Relaxed surfaces of Ga2O3 (Pna21)

Miller indices refer to the conventional cell with roughly a = 5.1 Å, b = 8.7 Å, c = 9.3 Å. A slab's termination, or an adsorbate's site, needn't be the most stable one. Unless it was free, the lattice is the bulk crystal's, which may come from another functional.

A (010) slab with OH added as an adsorbate (16 Ga, 1 H and 25 O atoms, net moment 1 μB), relaxed in r2SCAN with the first 23 atoms held:
42
Lattice="5.0425 0 0 0 9.285 0 0 0 22.8191" pbc="T T F"
O 4.753 1.004 5.595
O 2.353 8.16 5.586
Ga 1.072 9.269 6.149
Ga 3.273 7.356 6.884
Ga 3.88 1.696 6.983
O 2.959 5.487 7.15
O 0.014 7.844 7.13
O 2.05 1.365 7.206
O 4.916 3.447 7.384
Ga 1.423 4.526 7.482
O 4.531 1.044 8.622
O 2.574 7.98 8.557
Ga 0.833 7.433 8.733
O 2.316 3.484 8.797
Ga 3.963 4.533 8.75
O 0.553 5.599 8.767
Ga 1.151 1.931 8.853
Ga 3.494 9.19 9.739
O 0.067 3.379 10.094
O 1.942 0.885 10.168
O 3.1 5.528 10.152
O 4.976 8.021 10.225
Ga 1.548 4.548 10.58
Ga 4.02 6.59 11.398
Ga 4.152 2.675 11.508
O 2.642 8.056 11.531
O 4.382 0.863 11.581
Ga 1.03 9.21 11.589
O 2.452 3.312 11.72
O 0.635 5.712 11.735
O 3.165 5.846 12.945
O 0.086 8.046 12.899
Ga 3.453 8.958 12.996
O 1.993 0.92 13.116
O 4.951 3.141 13.153
Ga 1.719 2.729 13.347
Ga 1.429 6.581 13.286
Ga 4.043 4.598 13.958
O 2.488 7.907 14.34
O 0.51 5.519 14.603
O 2.569 3.695 14.651
H 1.873 8.54 14.732

A (010) slab with OH added as an adsorbate (16 Ga, 1 H and 25 O atoms, net moment 1 μB), relaxed in r2SCAN with the first 23 atoms held:
42
Lattice="5.0425 0 0 0 9.285 0 0 0 22.8191" pbc="T T F"
O 4.753 1.004 5.595
O 2.353 8.16 5.586
Ga 1.072 9.269 6.149
Ga 3.273 7.356 6.884
Ga 3.88 1.696 6.983
O 2.959 5.487 7.15
O 0.014 7.844 7.13
O 2.05 1.365 7.206
O 4.916 3.447 7.384
Ga 1.423 4.526 7.482
O 4.531 1.044 8.622
O 2.574 7.98 8.557
Ga 0.833 7.433 8.733
O 2.316 3.484 8.797
Ga 3.963 4.533 8.75
O 0.553 5.599 8.767
Ga 1.151 1.931 8.853
Ga 3.494 9.19 9.739
O 0.067 3.379 10.094
O 1.942 0.885 10.168
O 3.1 5.528 10.152
O 4.976 8.021 10.225
Ga 1.548 4.548 10.58
Ga 3.976 6.662 11.42
Ga 4.135 2.717 11.52
O 4.432 0.907 11.607
O 2.759 8.151 11.627
Ga 1.087 9.214 11.618
O 0.513 5.609 11.699
O 2.44 3.374 11.777
O 0.241 7.95 12.834
O 1.92 0.944 13.057
O 3.091 6.021 13.091
Ga 3.575 9.204 13.067
O 4.875 3.183 13.183
Ga 1.276 6.434 13.196
Ga 1.632 2.711 13.373
Ga 3.953 4.628 13.999
O 0.459 5.501 14.612
O 2.448 3.754 14.657
O 3.719 9.211 14.844
H 4.544 8.798 15.117

A (010) slab (16 Ga and 24 O atoms), relaxed in r2SCAN with the first 23 atoms held:
40
Lattice="5.0425 0 0 0 9.285 0 0 0 22.8191" pbc="T T F"
O 4.753 1.004 5.595
O 2.353 8.16 5.586
Ga 1.072 9.269 6.149
Ga 3.273 7.356 6.884
Ga 3.88 1.696 6.983
O 2.959 5.487 7.15
O 0.014 7.844 7.13
O 2.05 1.365 7.206
O 4.916 3.447 7.384
Ga 1.423 4.526 7.482
O 4.531 1.044 8.622
O 2.574 7.98 8.557
Ga 0.833 7.433 8.733
O 2.316 3.484 8.797
Ga 3.963 4.533 8.75
O 0.553 5.599 8.767
Ga 1.151 1.931 8.853
Ga 3.494 9.19 9.739
O 0.067 3.379 10.094
O 1.942 0.885 10.168
O 3.1 5.528 10.152
O 4.976 8.021 10.225
Ga 1.548 4.548 10.58
Ga 3.891 6.572 11.468
O 2.725 8.126 11.522
O 4.49 0.956 11.552
Ga 4.21 2.79 11.587
Ga 1.079 9.175 11.568
O 0.511 5.686 11.697
O 2.467 3.336 11.762
Ga 3.62 9.168 12.836
O 0.126 8.088 12.933
O 2.991 6.004 13.114
O 2.083 0.843 13.168
O 5.028 3.199 13.191
Ga 1.161 6.339 13.336
Ga 1.769 2.712 13.435
Ga 3.97 4.624 14.173
O 2.689 3.515 14.734
O 0.289 5.646 14.724

A (010) slab (16 Ga and 24 O atoms), relaxed in HSE06+D4 with the first 23 atoms held:
40
Lattice="5.0425 0 0 0 9.285 0 0 0 22.8191" pbc="T T F"
O 4.753 1.004 5.595
O 2.353 8.16 5.586
Ga 1.072 9.269 6.149
Ga 3.273 7.356 6.884
Ga 3.88 1.696 6.983
O 2.959 5.487 7.15
O 0.014 7.844 7.13
O 2.05 1.365 7.206
O 4.916 3.447 7.384
Ga 1.423 4.526 7.482
O 4.531 1.044 8.622
O 2.574 7.98 8.557
Ga 0.833 7.433 8.733
O 2.316 3.484 8.797
Ga 3.963 4.533 8.75
O 0.553 5.599 8.767
Ga 1.151 1.931 8.853
Ga 3.494 9.19 9.739
O 0.067 3.379 10.094
O 1.942 0.885 10.168
O 3.1 5.528 10.152
O 4.976 8.021 10.225
Ga 1.548 4.548 10.58
Ga 3.894 6.577 11.442
O 4.487 0.955 11.528
O 2.728 8.128 11.499
Ga 4.201 2.782 11.561
Ga 1.078 9.175 11.551
O 2.467 3.332 11.736
O 0.513 5.697 11.672
Ga 3.62 9.167 12.803
O 0.131 8.105 12.916
O 2.09 0.843 13.138
O 5.031 3.202 13.148
O 2.99 6.013 13.077
Ga 1.166 6.349 13.3
Ga 1.763 2.707 13.398
Ga 3.97 4.628 14.124
O 2.695 3.516 14.679
O 0.284 5.651 14.673

A (010) slab with OH added as an adsorbate (16 Ga, 1 H and 25 O atoms, net moment 1 μB), relaxed in HSE06+D4 with the first 23 atoms held:
42
Lattice="5.0425 0 0 0 9.285 0 0 0 22.8191" pbc="T T F"
O 4.753 1.004 5.595
O 2.353 8.16 5.586
Ga 1.072 9.269 6.149
Ga 3.273 7.356 6.884
Ga 3.88 1.696 6.983
O 2.959 5.487 7.15
O 0.014 7.844 7.13
O 2.05 1.365 7.206
O 4.916 3.447 7.384
Ga 1.423 4.526 7.482
O 4.531 1.044 8.622
O 2.574 7.98 8.557
Ga 0.833 7.433 8.733
O 2.316 3.484 8.797
Ga 3.963 4.533 8.75
O 0.553 5.599 8.767
Ga 1.151 1.931 8.853
Ga 3.494 9.19 9.739
O 0.067 3.379 10.094
O 1.942 0.885 10.168
O 3.1 5.528 10.152
O 4.976 8.021 10.225
Ga 1.548 4.548 10.58
Ga 4.018 6.588 11.377
Ga 4.151 2.677 11.49
O 2.624 8.036 11.528
O 4.369 0.864 11.563
Ga 1.022 9.226 11.57
O 2.46 3.314 11.701
O 0.636 5.73 11.707
O 3.16 5.85 12.922
O 0.08 8.06 12.873
Ga 3.448 8.969 12.958
O 1.979 0.911 13.063
O 4.981 3.176 13.099
Ga 1.45 6.642 13.189
Ga 1.731 2.717 13.331
Ga 3.979 4.551 13.917
O 2.49 7.922 14.305
O 2.588 3.632 14.625
O 0.402 5.634 14.557
H 1.879 8.548 14.706

A (011) slab (32 Ga and 48 O atoms), relaxed in r2SCAN with the first 34 atoms held:
80
Lattice="5.0425 0 0 0 12.7056 0 0 0 26.2157" pbc="T T F"
O 0.76 3.165 10.795
O 1.761 9.518 10.795
O 4.937 0.57 11.209
Ga 4.14 2.337 11.167
O 2.627 6.923 11.209
Ga 3.423 8.69 11.167
Ga 1.621 0.255 11.69
Ga 0.9 6.608 11.69
O 3.295 4.135 11.756
O 4.269 10.487 11.756
O 2.633 1.667 12.313
O 4.931 8.02 12.313
Ga 1.575 3.395 12.477
Ga 0.946 9.748 12.477
O 0.774 5.21 12.908
O 1.747 11.563 12.908
O 4.905 2.678 13.308
O 2.658 9.031 13.308
Ga 4.096 4.441 13.596
Ga 3.467 10.794 13.596
O 3.281 6.103 13.94
O 4.282 12.456 13.94
Ga 3.491 1.446 14.167
Ga 4.072 7.798 14.167
O 2.384 3.563 14.255
O 0.137 9.915 14.255
Ga 1.619 5.676 14.741
Ga 0.902 12.029 14.741
O 1.762 0.993 14.829
O 0.759 7.345 14.829
O 0.111 4.487 15.331
O 2.41 10.839 15.331
Ga 0.97 2.622 15.426
Ga 1.551 8.974 15.426
O 3.306 3.029 6.784
O 4.258 9.382 6.784
O 3.123 0.018 7.337
O 4.441 6.371 7.337
Ga 3.868 4.565 7.502
Ga 3.695 10.918 7.502
Ga 3.94 1.638 7.779
Ga 3.624 7.99 7.779
O 0.555 4.2 8.036
O 1.966 10.553 8.036
O 0.703 1.368 8.263
O 1.819 7.72 8.263
Ga 1.008 6.019 8.468
Ga 1.513 12.372 8.468
O 2.667 5.011 8.933
O 4.897 11.363 8.933
Ga 1.506 2.973 9.081
Ga 1.015 9.326 9.081
O 3.236 2.292 9.443
O 4.328 8.645 9.443
O 0.141 6.006 10.135
O 2.38 12.359 10.135
Ga 3.478 5.462 10.519
Ga 4.085 11.815 10.519
O 4.326 1.884 15.751
O 3.238 8.237 15.751
O 2.343 5.591 16.533
O 0.178 11.943 16.533
Ga 4.049 5.019 16.836
Ga 3.515 11.372 16.836
O 1.877 2.698 17.047
O 0.644 9.05 17.047
Ga 3.561 1.841 17.448
Ga 4.003 8.194 17.448
O 2.738 0.135 17.671
O 4.825 6.487 17.671
O 4.19 3.59 17.941
O 3.374 9.943 17.941
Ga 1.555 6.133 18.23
Ga 0.967 12.486 18.23
Ga 0.847 3.152 18.537
Ga 1.674 9.505 18.537
O 0.103 1.367 18.663
O 2.418 7.72 18.663
O 1.53 4.645 19.261
O 0.991 10.998 19.261

A (010) slab (32 Ga and 48 O atoms), relaxed in r2SCAN:
80
Lattice="5.0425 0 0 0 9.285 0 0 0 31.492" pbc="T T F"
O 4.713 0.992 6.861
O 2.342 8.17 6.869
Ga 1.047 9.271 7.415
Ga 3.267 7.379 8.173
Ga 3.834 1.656 8.255
O 3.002 5.498 8.387
O 0.009 7.855 8.407
O 2.004 1.367 8.465
O 4.962 3.449 8.633
Ga 1.469 4.528 8.708
O 4.475 1.058 9.903
O 2.575 7.996 9.851
O 2.352 3.489 10.03
Ga 4.01 4.539 9.976
O 0.627 5.603 10.023
Ga 0.837 7.45 10.001
Ga 1.101 1.968 10.103
Ga 3.453 9.226 11.084
O 0.086 3.381 11.318
O 1.842 0.862 11.413
O 3.218 5.532 11.388
O 4.939 8.007 11.489
Ga 1.595 4.621 11.751
Ga 4.142 2.749 12.732
Ga 4.049 6.578 12.708
O 4.305 0.902 12.774
Ga 0.97 9.158 12.785
O 2.415 3.312 12.899
O 0.727 5.793 12.911
O 2.674 8.074 12.902
O 0.147 8.064 14.205
O 4.928 3.311 14.31
O 3.26 5.797 14.267
Ga 3.488 9.161 14.321
O 1.763 0.899 14.357
Ga 1.61 2.747 14.456
Ga 1.529 6.578 14.453
Ga 4.122 4.636 15.471
O 2.418 8.007 15.624
O 4.3 0.851 15.717
O 0.742 5.493 15.775
O 2.624 3.365 15.868
Ga 0.92 9.279 16.021
Ga 3.514 1.936 17.039
Ga 3.432 7.389 17.036
O 3.279 5.542 17.135
O 1.783 1.155 17.225
Ga 1.554 4.518 17.171
O 0.114 7.953 17.182
O 4.895 3.422 17.287
O 4.316 1.151 18.581
O 2.369 3.432 18.59
O 2.628 7.955 18.593
Ga 4.072 4.515 18.707
O 0.737 5.544 18.718
Ga 0.994 1.936 18.784
Ga 0.9 7.392 18.76
Ga 3.448 9.263 19.741
O 0.103 3.365 20.004
O 1.824 0.889 20.104
O 3.201 5.505 20.079
O 4.957 8.024 20.174
Ga 1.59 4.584 20.408
Ga 3.941 6.611 21.389
O 4.415 0.961 21.469
Ga 4.206 2.808 21.491
O 2.691 8.132 21.462
Ga 1.033 9.181 21.516
O 2.468 3.353 21.641
O 0.568 5.7 21.59
Ga 3.574 9.171 22.784
O 0.08 8.091 22.86
O 3.039 6.009 23.027
O 2.041 0.855 23.105
O 5.033 3.213 23.085
Ga 1.209 6.299 23.237
Ga 1.776 2.736 23.319
Ga 3.995 4.629 24.077
O 2.7 3.527 24.623
O 0.329 5.634 24.631

A (112) slab (64 Ga and 96 O atoms), relaxed in r2SCAN with the first 66 atoms held:
160
Lattice="10.0322 0 0 -4.9633 12.7367 0 0 0 27.3871" pbc="T T F"
O 1.36 3.252 11.206
Ga -2.321 7.8 11.286
O -1.234 9.488 11.346
O 3.604 9.559 11.271
Ga 3.175 7.609 11.49
Ga 1.951 1.34 11.561
Ga 5.339 10.112 11.569
Ga -0.376 3.584 11.739
O 2.85 12.16 11.73
O 2.086 6.1 11.842
O 7.13 6.089 11.854
O -2.071 12.315 11.928
Ga 2.832 4.386 12.083
O 1.236 8.659 12.143
O 3.58 2.128 12.316
O 6.295 8.695 12.261
Ga 2.132 10.506 12.348
Ga 9.286 0.364 12.423
O 8.67 2.201 12.395
Ga 0.478 6.809 12.518
Ga 4.75 0.173 12.627
Ga 6.916 2.678 12.703
O 4.568 4.893 12.687
O 0.395 11.141 12.816
O -0.368 5.031 12.904
O 5.331 11.365 12.94
O -1.151 7.612 13.257
O 3.791 7.695 13.326
Ga -0.625 9.606 13.306
O 1.192 1.082 13.43
O 6.166 1.202 13.459
Ga -2.114 5.844 13.546
Ga -2.955 12.057 13.711
O 2.114 3.874 13.773
Ga 5.545 8.033 13.782
O 7.035 4.081 13.915
O -2.167 10.384 14.061
O 2.878 10.373 14.073
O 3.663 0.339 14.308
Ga 3.054 2.302 14.303
O 8.857 0.268 14.384
O 1.069 6.575 14.449
Ga 5.177 4.816 14.464
O 6.264 6.504 14.524
Ga 0.64 4.625 14.668
Ga 2.805 7.128 14.746
Ga 4.485 11.093 14.738
Ga 7.122 0.6 14.917
O 0.315 9.176 14.908
O -0.449 3.116 15.019
O 4.595 3.105 15.031
O 5.426 9.331 15.106
Ga 0.297 1.402 15.261
O -1.298 5.675 15.321
O 3.761 5.711 15.439
Ga -0.403 7.522 15.526
O -3.918 11.881 15.494
Ga 1.788 10.116 15.601
O 1.173 11.954 15.572
Ga 7.976 3.825 15.696
Ga -2.748 9.925 15.805
O 2.033 1.909 15.865
Ga -0.582 12.431 15.881
O -2.139 8.157 15.994
O 7.13 2.047 16.082
O 2.797 8.381 16.118
O 3.455 0.961 6.88
O -2.878 9.419 7.207
Ga 4.962 1.073 7.758
O -1.239 6.508 7.8
O 2.92 4.151 7.913
Ga -1.845 8.19 8.018
O -4.155 12.227 7.99
O 4.228 6.349 8.06
O 1.057 12.403 8.107
Ga 2.206 0.689 8.151
Ga -3.942 10.422 8.248
O 0.741 1.99 8.371
Ga 4.607 4.427 8.531
O 4.58 9.248 8.512
O 5.442 2.602 8.616
O -0.275 9.114 8.563
Ga 0.074 10.926 8.593
Ga 2.493 6.187 8.693
Ga 5.252 7.558 9.042
O -1.517 11.697 9.022
Ga 9.637 0.609 9.116
Ga 1.745 3.352 9.16
O 1.054 5.186 9.156
O 3.502 11.798 9.163
O 6.263 4.93 9.253
Ga -0.701 5.745 9.323
O 7.936 1.553 9.395
Ga 3.159 9.995 9.43
O -3.017 7.872 9.511
Ga 7.219 3.269 9.553
O 2.233 7.875 9.599
O 2.871 1.654 9.755
O 1.372 10.453 9.966
Ga 2.057 12.722 10.037
O -1.243 4.153 10.14
O -3.717 10.584 10.144
Ga 0.515 8.671 10.288
O 3.862 4.144 10.379
Ga 4.515 2.292 10.574
Ga -2.002 11.023 10.641
O 4.67 6.897 10.669
O -0.496 7.062 10.691
O 5.383 0.604 10.82
O 0.335 0.614 10.879
Ga 5.581 5.266 11.145
O 6.183 3.237 11.164
O 6.389 4.607 16.504
O 1.221 4.726 16.53
Ga 6.906 6.674 16.495
O 3.637 10.86 16.468
Ga 5.337 2.818 16.734
O -1.327 10.949 16.67
Ga 4.557 9.07 16.929
O 9.588 0.94 16.954
Ga 2.967 5.108 16.964
O 4.468 1.107 17.107
O 5.328 7.331 17.197
O 0.389 7.44 17.193
O -3.832 10.058 17.53
Ga -4.491 12.058 17.557
Ga 2.543 1.905 17.668
O 8.594 3.508 17.719
O 3.796 3.596 17.654
O 1.3 10.101 17.677
Ga 8.025 1.574 17.764
Ga 1.978 8.195 18.028
Ga 0.316 4.034 18.053
O -2.248 6.187 18.145
O 2.029 0.178 18.205
Ga -0.453 10.31 18.211
Ga 2.978 11.062 18.33
O 6.361 2.615 18.44
Ga 6.983 4.487 18.431
O 3.056 6.379 18.354
O 7.033 0.127 18.452
O 3.517 9.153 18.532
Ga -0.632 7.116 18.733
O 1.486 2.893 18.758
Ga 5.351 0.847 18.882
O -1.423 8.89 18.891
Ga 4.953 6.797 18.966
O 4.478 11.801 18.998
O 0.109 5.385 19.294
Ga -3.283 9.365 19.321
O -0.425 11.876 19.296
O 5.432 4.996 19.358
Ga 3.94 3.71 19.644
O 1.106 7.685 19.682
Ga -2.204 12.167 19.671
O 4.041 1.842 19.767
Ga 1.797 5.968 19.882
O 5.848 7.963 19.969
O -2.971 10.792 20.413
O 2.911 4.808 20.651

A (110) slab (48 Ga and 72 O atoms), relaxed in r2SCAN:
120
Lattice="9.285 0 0 0 10.0322 0 0 0 28.5747" pbc="T T F"
O 3.388 5.386 6.927
O 4.403 8.395 7.342
Ga 4.468 6.644 7.444
O 0.619 0.997 8.263
O 6.047 6.065 8.292
O 4.502 3.362 8.353
O 8.143 4.113 8.372
Ga 6.212 4.195 8.548
Ga 2.842 4.582 8.503
Ga 4.867 9.633 8.516
O 6.057 0.997 8.69
Ga 9.184 2.534 8.808
O 1.415 5.935 8.824
O 3.522 0.555 9.424
O 1.541 3.424 9.41
Ga 9.099 5.402 9.507
Ga 1.646 0.313 9.603
Ga 4.716 2.089 9.757
Ga 6.507 7.067 9.822
O 3.723 5.622 9.864
O 8.32 7.069 9.857
O 1.383 8.566 9.908
O 5.829 8.776 9.968
Ga 2.405 6.991 10.119
Ga 7.102 0.445 10.239
O 8.057 2.041 10.165
O 6.013 3.728 10.331
O 1.287 1.248 11.238
Ga 1.87 2.979 11.203
O 8.664 4.629 11.196
Ga 0.081 8.029 11.231
O 5.593 1.054 11.292
O 3.737 2.989 11.256
Ga 4.684 4.805 11.308
O 8.344 9.604 11.315
O 6.024 6.186 11.354
O 3.566 7.887 11.426
Ga 7.454 3.239 11.489
O 1.331 6.508 11.616
Ga 4.642 9.351 11.665
Ga 0.054 0.654 12.615
O 3.672 0.44 12.817
Ga 4.711 2.015 12.84
O 8.125 2.133 12.847
O 1.364 3.827 12.752
Ga 0.136 5.325 12.83
O 8.415 7.118 12.82
O 5.888 3.599 12.867
O 3.819 5.42 12.863
Ga 2.794 7.01 12.943
Ga 6.57 7.005 12.872
O 5.976 8.745 12.861
O 1.168 8.936 12.955
O 1.312 6.388 14.137
O 1.225 1.226 14.189
O 8.168 4.657 14.187
Ga 2.626 9.75 14.194
Ga 1.868 2.934 14.277
O 3.709 2.917 14.287
Ga 4.761 4.63 14.287
Ga 0.119 8.043 14.288
Ga 6.51 9.738 14.298
O 8.352 9.755 14.288
O 5.868 1.414 14.386
Ga 7.268 2.923 14.381
O 5.954 6.284 14.438
O 3.525 8.015 14.388
O 5.81 3.736 15.62
Ga 7.436 5.662 15.632
O 3.482 0.508 15.728
Ga 0.068 0.625 15.735
O 1.334 3.928 15.714
Ga 1.927 5.668 15.703
Ga 4.778 7.348 15.745
O 8.461 7.253 15.712
O 1.246 9.074 15.708
O 8.315 2.2 15.757
O 3.773 5.554 15.754
O 6.007 8.845 15.823
Ga 4.697 1.986 15.96
Ga -0.001 3.321 16.91
O 5.974 6.165 16.958
O 8.209 4.786 17.148
Ga 2.811 9.434 17.085
O 1.382 6.486 17.221
O 5.93 1.393 17.337
O 0.95 1.586 17.282
O 3.702 3.069 17.26
Ga 4.724 4.644 17.344
Ga 0.041 7.867 17.267
O 8.38 9.684 17.318
O 4.021 8.043 17.379
Ga 6.512 9.693 17.372
O 1.37 8.945 18.244
Ga 2.459 2.195 18.335
O 3.415 0.599 18.41
Ga 7.048 5.682 18.456
O 1.186 3.896 18.607
O 6.026 4.106 18.667
O 3.678 5.603 18.718
O 8.366 7.05 18.711
Ga 0.074 0.551 18.818
Ga 1.864 5.606 18.753
Ga 6.288 2.327 18.972
Ga 4.457 7.27 19.067
O 8.165 2.085 19.151
O 6.183 9.248 19.165
Ga 4.542 0.106 19.767
O 6.058 6.737 19.75
O 1.415 1.643 19.885
Ga 1.57 8.478 20.026
Ga 0.225 3.04 20.059
Ga 7.485 8.09 20.071
O 3.5 8.559 20.203
O 9.144 9.311 20.221
O 5.261 1.643 20.312
O 1.404 6.608 20.282
Ga 9.11 6.028 21.131
O 9.046 4.278 21.233
O 8.031 7.286 21.648
